Relaxed structures: Fm-3m Al(100) on I4/mmm BaO2(001)

9 cells of Al(100) on 5 of BaO2(001), with [01-1] along [120]; the film is strained by +0.4% and +0.4% in the plane and −0.4% along its normal. The learned potential PET-MAD placed the film on the substrate, for up to three pairs of terminations. DFT then relaxed up to 6 Å on each side of the interface, with the rest of the substrate held and the rest of the film rigid, and the same atoms of each slab alone.

The interface (Al54Ba30O60), relaxed in r2SCAN+rVV10:
144
Lattice="3.7904 7.5807 0 -7.5807 3.7904 0 0 0 44.8" pbc="T T F"
O -3.794 3.781 6.628
O -0.004 3.781 6.628
O -3.794 7.572 6.628
O -0.004 7.572 6.628
O 3.787 7.572 6.628
Ba -1.901 1.881 7.386
Ba -5.691 5.672 7.386
Ba -1.901 5.672 7.386
Ba 1.89 5.672 7.386
Ba -1.901 9.462 7.386
O -3.797 3.783 8.121
O -0.006 3.783 8.121
O -3.797 7.573 8.121
O -0.006 7.573 8.121
O 3.784 7.573 8.121
O -1.898 1.896 10.024
O -5.688 5.687 10.024
O -1.898 5.687 10.024
O 1.892 5.687 10.024
O -1.898 9.477 10.024
Ba -3.794 3.784 10.766
Ba -0.003 3.784 10.766
Ba -3.794 7.574 10.766
Ba -0.003 7.574 10.766
Ba 3.787 7.574 10.766
O -1.895 1.895 11.503
O -5.686 5.686 11.503
O -1.895 5.686 11.503
O 1.895 5.686 11.503
O -1.895 9.476 11.503
O 0 0 13.42
O -3.79 3.79 13.42
O 0 3.79 13.42
O -3.79 7.581 13.42
O 0 7.581 13.42
Ba -1.895 1.895 14.165
Ba -5.686 5.686 14.165
Ba -1.895 5.686 14.165
Ba 1.895 5.686 14.165
Ba -1.895 9.476 14.165
O 0 0 14.91
O -3.79 3.79 14.91
O 0 3.79 14.91
O -3.79 7.581 14.91
O 0 7.581 14.91
O -1.895 1.895 16.826
O -5.686 5.686 16.826
O -1.895 5.686 16.826
O 1.895 5.686 16.826
O -1.895 9.476 16.826
Ba 0 0 17.571
Ba -3.79 3.79 17.571
Ba 0 3.79 17.571
Ba -3.79 7.581 17.571
Ba 0 7.581 17.571
O -1.895 1.895 18.316
O -5.686 5.686 18.316
O -1.895 5.686 18.316
O 1.895 5.686 18.316
O -1.895 9.476 18.316
O 0 0 20.233
O -3.79 3.79 20.233
O 0 3.79 20.233
O -3.79 7.581 20.233
O 0 7.581 20.233
Ba -1.887 9.483 20.817
Ba -1.875 1.891 21.046
Ba -5.676 5.705 21.049
Ba -1.884 5.687 21.035
Ba 1.896 5.695 21.052
O -3.825 3.743 21.696
O 0.002 3.801 21.7
O -3.724 7.645 21.704
O -0.045 7.639 21.707
O -3.726 11.328 21.706
O -1.894 1.899 23.803
O -5.648 5.71 23.769
O -1.874 5.737 23.795
O 1.96 5.709 23.808
Ba -0.065 0.142 24.236
Ba 0.047 3.781 24.21
Ba -3.623 3.876 24.157
Ba 0.071 7.442 24.246
Ba -3.868 7.534 24.216
O -1.818 9.53 24.784
Al -1.746 9.739 26.471
O -4.112 3.181 27.002
O 0.094 3.77 26.986
O -3.167 10.69 27.093
O -5.457 5.565 27.322
O -0.471 6.478 27.275
Al -1.11 4.82 27.698
Al 1.613 3.459 27.793
Al -3.797 4.863 27.786
Al -2.919 2.09 27.862
Al 1.107 7.047 27.982
Al -4.157 9.333 28.011
Al -1.671 7.659 28.094
Al -6.572 4.404 28.275
Al -3.588 7.153 30.003
Al -2.281 3.467 30.067
Al 0.199 2.18 30.198
Al 1.478 4.666 30.186
Al 2.733 7.213 30.172
Al 0.187 8.457 30.215
Al -2.34 9.716 30.172
Al -4.783 4.606 30.309
Al -1.027 5.922 30.279
Al -1.687 1.507 32.126
Al -4.162 2.75 32.149
Al -5.424 6.556 32.13
Al -1.718 7.829 32.135
Al -4.209 9.058 32.124
Al -6.754 4.01 32.162
Al -0.41 4.013 32.159
Al -2.918 5.293 32.16
Al 0.873 6.562 32.16
Al 0.224 2.131 34.104
Al -2.303 3.395 34.104
Al -4.83 4.658 34.104
Al 1.487 4.658 34.104
Al -1.04 5.922 34.104
Al -3.567 7.185 34.104
Al 2.751 7.185 34.104
Al 0.224 8.448 34.104
Al -2.303 9.712 34.104
Al -1.671 1.5 36.11
Al -4.198 2.763 36.11
Al -6.725 4.027 36.11
Al -0.408 4.027 36.11
Al -2.935 5.29 36.11
Al -5.462 6.553 36.11
Al 0.855 6.553 36.11
Al -1.671 7.817 36.11
Al -4.198 9.08 36.11
Al 0.225 2.13 38.133
Al -2.302 3.393 38.133
Al -4.829 4.657 38.133
Al 1.488 4.657 38.133
Al -1.039 5.92 38.133
Al -3.566 7.183 38.133
Al 2.752 7.183 38.133
Al 0.225 8.447 38.133
Al -2.302 9.71 38.133

The strained slab of Fm-3m Al(100) alone (Al54), relaxed in r2SCAN+rVV10:
54
Lattice="3.7904 7.5807 0 -7.5807 3.7904 0 0 0 24" pbc="T T F"
Al -1.581 1.582 7.121
Al -4.108 2.845 7.121
Al -6.635 4.109 7.121
Al -0.317 4.109 7.121
Al -2.844 5.372 7.121
Al -5.371 6.636 7.121
Al 0.946 6.636 7.121
Al -1.581 7.899 7.121
Al -4.108 9.162 7.121
Al 0.314 2.213 9.063
Al -2.213 3.477 9.063
Al -4.739 4.74 9.063
Al 1.578 4.74 9.063
Al -0.949 6.004 9.063
Al -3.476 7.267 9.063
Al 2.841 7.267 9.063
Al 0.314 8.531 9.063
Al -2.213 9.794 9.063
Al -1.581 1.582 10.972
Al -4.108 2.845 10.972
Al -6.635 4.109 10.972
Al -0.317 4.109 10.972
Al -2.844 5.372 10.972
Al -5.371 6.636 10.972
Al 0.946 6.636 10.972
Al -1.581 7.899 10.972
Al -4.108 9.163 10.972
Al 0.314 2.214 13.007
Al -2.213 3.477 13.007
Al -4.74 4.741 13.007
Al 1.578 4.741 13.007
Al -0.949 6.004 13.007
Al -3.476 7.267 13.007
Al 2.841 7.268 13.007
Al 0.314 8.531 13.007
Al -2.213 9.794 13.007
Al -1.581 1.582 15.013
Al -4.108 2.845 15.013
Al -6.635 4.109 15.013
Al -0.318 4.109 15.013
Al -2.845 5.372 15.013
Al -5.372 6.636 15.013
Al 0.945 6.636 15.013
Al -1.581 7.899 15.013
Al -4.108 9.163 15.013
Al 0.315 2.212 17.036
Al -2.212 3.475 17.036
Al -4.739 4.739 17.036
Al 1.578 4.739 17.036
Al -0.949 6.002 17.036
Al -3.476 7.266 17.036
Al 2.842 7.266 17.036
Al 0.315 8.529 17.036
Al -2.212 9.793 17.036
